Relaxed structures: Ir(001) on BaF2(111) (fluorite structure)

The metal film is strained to fit the substrate, and the learned potential PET-MAD placed it. DFT then relaxed the substrate's upper half and the film's two nearest planes, with the rest of the film rigid.

The interface (21 Ba, 42 F and 64 Ir atoms), relaxed in r2SCAN+rVV10:
127
Lattice="6.5353 3.7731 0 -4.3568 15.0925 0 0 0 28.0728" pbc="T T F"
F 0.006 2.515 5.5
F 2.184 6.288 5.5
F 0.006 10.062 5.5
F 4.362 10.062 5.5
F -2.173 13.835 5.5
F 2.184 13.835 5.5
F 0.006 17.608 5.5
Ba 2.18 1.257 6.322
Ba 0.002 5.03 6.322
Ba 4.359 5.03 6.322
Ba -2.177 8.803 6.322
Ba 2.18 8.803 6.322
Ba 0.002 12.577 6.322
Ba 2.18 16.35 6.322
F 2.184 3.773 7.232
F 0.006 7.547 7.232
F 4.363 7.547 7.232
F -2.173 11.32 7.232
F 2.184 11.32 7.232
F -4.351 15.093 7.232
F 0.006 15.093 7.232
F 2.18 1.259 8.972
F 0.002 5.032 8.972
F 4.359 5.032 8.972
F -2.177 8.805 8.972
F 2.18 8.805 8.972
F 0.002 12.578 8.972
F 2.18 16.351 8.972
Ba 0 0 9.886
Ba 2.178 3.773 9.886
Ba 0 7.546 9.886
Ba 4.357 7.546 9.886
Ba -2.178 11.319 9.886
Ba 2.178 11.319 9.886
Ba 0 15.092 9.886
F 0.004 2.49 10.793
F 4.369 2.523 10.829
F 2.18 6.281 10.8
F -0.004 10.064 10.8
F 4.354 10.058 10.772
F -2.162 13.838 10.829
F 2.16 13.846 10.794
F -0.085 7.487 12.538
F 4.453 7.597 12.529
F 2.278 11.358 12.53
F 2.121 3.705 12.557
F -2.253 11.287 12.556
F -4.272 15.028 12.611
F 0.003 15.18 12.612
Ba -0.04 2.508 13.441
Ba 2.183 6.297 13.435
Ba 0.018 10.044 13.435
Ba 4.329 10.031 13.436
Ba 2.166 13.78 13.441
Ba 4.365 2.557 13.486
Ba -2.128 13.807 13.486
F 4.342 5.028 13.803
F 2.161 8.784 13.801
F 0 12.551 13.826
F 2.113 1.483 14.61
F -0.002 5.08 14.557
F -2.113 8.738 14.562
F 2.381 16.135 14.625
Ir 1.856 1.989 16.723
Ir -0.044 5.274 16.705
Ir -1.938 8.555 16.706
Ir 2.703 15.618 16.725
Ir -0.748 2.649 16.842
Ir 5.149 3.835 16.823
Ir 2.584 4.572 16.825
Ir 3.236 7.148 16.831
Ir 0.678 7.879 16.818
Ir 3.877 9.727 16.841
Ir 1.323 10.462 16.83
Ir -1.233 11.183 16.828
Ir 1.97 13.033 16.841
Ir -0.591 13.774 16.821
Ir -3.171 14.463 16.862
Ir 0.098 16.348 16.861
Ir 0.925 3.604 18.628
Ir 1.573 6.192 18.646
Ir -0.987 6.919 18.625
Ir -0.335 9.497 18.647
Ir -2.903 10.233 18.628
Ir 0.249 1.031 18.668
Ir 3.49 2.898 18.66
Ir 4.176 5.503 18.685
Ir 4.89 8.108 18.661
Ir 2.272 8.799 18.684
Ir 2.982 11.412 18.66
Ir 0.371 12.096 18.686
Ir -2.228 12.804 18.662
Ir 1.067 14.706 18.667
Ir -1.532 15.399 18.677
Ir 1.728 17.298 18.677
Ir 1.87 1.964 20.612
Ir -0.717 2.671 20.612
Ir 5.137 3.85 20.612
Ir 2.55 4.558 20.612
Ir -0.036 5.265 20.612
Ir 3.231 7.152 20.612
Ir 0.644 7.859 20.612
Ir -1.943 8.567 20.612
Ir 3.912 9.746 20.612
Ir 1.325 10.453 20.612
Ir -1.262 11.161 20.612
Ir 2.006 13.047 20.612
Ir -0.581 13.755 20.612
Ir -3.168 14.462 20.612
Ir 2.687 15.641 20.612
Ir 0.1 16.349 20.612
Ir 0.236 1.02 22.529
Ir 3.503 2.907 22.529
Ir 0.917 3.614 22.529
Ir 4.184 5.501 22.529
Ir 1.597 6.208 22.529
Ir -0.99 6.916 22.529
Ir 4.865 8.095 22.529
Ir 2.278 8.802 22.529
Ir -0.309 9.51 22.529
Ir -2.896 10.217 22.529
Ir 2.959 11.396 22.529
Ir 0.372 12.104 22.529
Ir -2.215 12.811 22.529
Ir 1.053 14.698 22.529
Ir -1.534 15.405 22.529
Ir 1.733 17.292 22.529

The substrate's slab alone (21 Ba and 42 F atoms), relaxed in r2SCAN+rVV10:
63
Lattice="6.5353 3.7731 0 -4.3568 15.0925 0 0 0 28.0728" pbc="T T F"
F 0.006 2.515 5.5
F 2.184 6.288 5.5
F 0.006 10.062 5.5
F 4.362 10.062 5.5
F -2.173 13.835 5.5
F 2.184 13.835 5.5
F 0.006 17.608 5.5
Ba 2.18 1.257 6.322
Ba 0.002 5.03 6.322
Ba 4.359 5.03 6.322
Ba -2.177 8.803 6.322
Ba 2.18 8.803 6.322
Ba 0.002 12.577 6.322
Ba 2.18 16.35 6.322
F 2.184 3.773 7.232
F 0.006 7.547 7.232
F 4.363 7.547 7.232
F -2.173 11.32 7.232
F 2.184 11.32 7.232
F -4.351 15.093 7.232
F 0.006 15.093 7.232
F 2.18 1.259 8.972
F 0.002 5.032 8.972
F 4.359 5.032 8.972
F -2.177 8.805 8.972
F 2.18 8.805 8.972
F 0.002 12.578 8.972
F 2.18 16.351 8.972
Ba 0 0 9.886
Ba 2.178 3.773 9.886
Ba 0 7.546 9.886
Ba 4.357 7.546 9.886
Ba -2.178 11.319 9.886
Ba 2.178 11.319 9.886
Ba 0 15.092 9.886
F 0.002 2.515 10.8
F 4.359 2.517 10.801
F 2.18 6.287 10.799
F -0.001 10.063 10.799
F 4.357 10.061 10.797
F -2.178 13.834 10.8
F 2.177 13.836 10.798
F 0.003 0.005 12.527
F 2.186 3.776 12.53
F -0.005 7.543 12.526
F 4.363 7.542 12.527
F -2.186 11.316 12.53
F 2.186 11.325 12.528
F -0.005 15.096 12.531
Ba 0.002 2.516 13.437
Ba 4.364 2.52 13.443
Ba 2.186 6.284 13.437
Ba -0.001 10.057 13.435
Ba 4.357 10.059 13.433
Ba -2.18 13.833 13.434
Ba 2.171 13.835 13.431
F 0.002 5.036 14.247
F 2.178 8.802 14.199
F -0.004 12.575 14.212
F 2.171 16.359 14.239
F 2.182 1.275 14.253
F 4.364 5.033 14.274
F -2.171 8.802 14.25

The substrate's slab alone (21 Ba and 42 F atoms), relaxed in r2SCAN+rVV10:
63
Lattice="6.5353 3.7731 0 -4.3568 15.0925 0 0 0 28.0728" pbc="T T F"
F 0.006 2.515 5.5
F 2.184 6.288 5.5
F 0.006 10.062 5.5
F 4.362 10.062 5.5
F -2.173 13.835 5.5
F 2.184 13.835 5.5
F 0.006 17.608 5.5
Ba 2.18 1.257 6.322
Ba 0.002 5.03 6.322
Ba 4.359 5.03 6.322
Ba -2.177 8.803 6.322
Ba 2.18 8.803 6.322
Ba 0.002 12.577 6.322
Ba 2.18 16.35 6.322
F 2.184 3.773 7.232
F 0.006 7.547 7.232
F 4.363 7.547 7.232
F -2.173 11.32 7.232
F 2.184 11.32 7.232
F -4.351 15.093 7.232
F 0.006 15.093 7.232
F 2.18 1.259 8.972
F 0.002 5.032 8.972
F 4.359 5.032 8.972
F -2.177 8.805 8.972
F 2.18 8.805 8.972
F 0.002 12.578 8.972
F 2.18 16.351 8.972
Ba 0 0 9.886
Ba 2.178 3.773 9.886
Ba 0 7.546 9.886
Ba 4.357 7.546 9.886
Ba -2.178 11.319 9.886
Ba 2.178 11.319 9.886
Ba 0 15.092 9.886
F 0.004 2.516 10.798
F 4.361 2.516 10.798
F 2.182 6.29 10.798
F 0.004 10.063 10.798
F 4.361 10.063 10.798
F -2.175 13.836 10.798
F 2.182 13.836 10.798
F 2.184 3.771 12.54
F 0.005 7.544 12.54
F 4.362 7.544 12.54
F -2.173 11.317 12.54
F 2.184 11.317 12.54
F -4.351 15.09 12.54
F 0.005 15.09 12.54
Ba 0.003 2.513 13.449
Ba 2.181 6.286 13.449
Ba 0.003 10.059 13.449
Ba 4.36 10.059 13.449
Ba -2.176 13.832 13.449
Ba 2.181 13.832 13.449
Ba 0.003 17.605 13.449
F 0.005 5.028 14.268
F 4.362 5.028 14.268
F -2.173 8.802 14.268
F 2.184 8.802 14.268
F 0.005 12.575 14.268
F -2.173 16.348 14.268
F 2.184 16.348 14.268

The strained film alone (64 Ir atoms), relaxed in r2SCAN+rVV10:
64
Lattice="6.5353 3.7731 0 -4.3568 15.0925 0 0 0 28.0728" pbc="T T F"
Ir 1.474 1.516 16.553
Ir 4.741 3.402 16.553
Ir 2.154 4.11 16.553
Ir -0.433 4.817 16.553
Ir 5.422 5.996 16.553
Ir 2.835 6.704 16.553
Ir 0.248 7.411 16.553
Ir -2.339 8.119 16.553
Ir 3.516 9.298 16.553
Ir 0.929 10.005 16.553
Ir -1.658 10.713 16.553
Ir 1.61 12.599 16.553
Ir -0.977 13.307 16.553
Ir -3.564 14.014 16.553
Ir 2.29 15.193 16.553
Ir -0.296 15.901 16.553
Ir -0.16 0.572 18.401
Ir 3.108 2.459 18.401
Ir 0.521 3.166 18.401
Ir 3.789 5.053 18.401
Ir 1.202 5.76 18.401
Ir -1.385 6.468 18.401
Ir 4.47 7.647 18.401
Ir 1.883 8.354 18.401
Ir -0.704 9.062 18.401
Ir 2.563 10.948 18.401
Ir -0.024 11.656 18.401
Ir -2.61 12.363 18.401
Ir 3.244 13.542 18.401
Ir 0.657 14.25 18.401
Ir -1.93 14.957 18.401
Ir 1.338 16.844 18.401
Ir 1.474 1.516 20.351
Ir 4.742 3.403 20.351
Ir 2.155 4.11 20.351
Ir -0.432 4.817 20.351
Ir 5.423 5.997 20.351
Ir 2.836 6.704 20.351
Ir 0.249 7.411 20.351
Ir -2.338 8.119 20.351
Ir 3.517 9.298 20.351
Ir 0.93 10.006 20.351
Ir -1.657 10.713 20.351
Ir 1.61 12.6 20.351
Ir -0.976 13.307 20.351
Ir -3.563 14.014 20.351
Ir 2.291 15.194 20.351
Ir -0.296 15.901 20.351
Ir -0.159 0.573 22.268
Ir 3.108 2.459 22.268
Ir 0.521 3.167 22.268
Ir 3.789 5.053 22.268
Ir 1.202 5.761 22.268
Ir -1.385 6.468 22.268
Ir 4.47 7.647 22.268
Ir 1.883 8.355 22.268
Ir -0.704 9.062 22.268
Ir 2.564 10.949 22.268
Ir -0.023 11.656 22.268
Ir -2.61 12.364 22.268
Ir 3.244 13.543 22.268
Ir 0.657 14.25 22.268
Ir -1.929 14.958 22.268
Ir 1.338 16.844 22.268
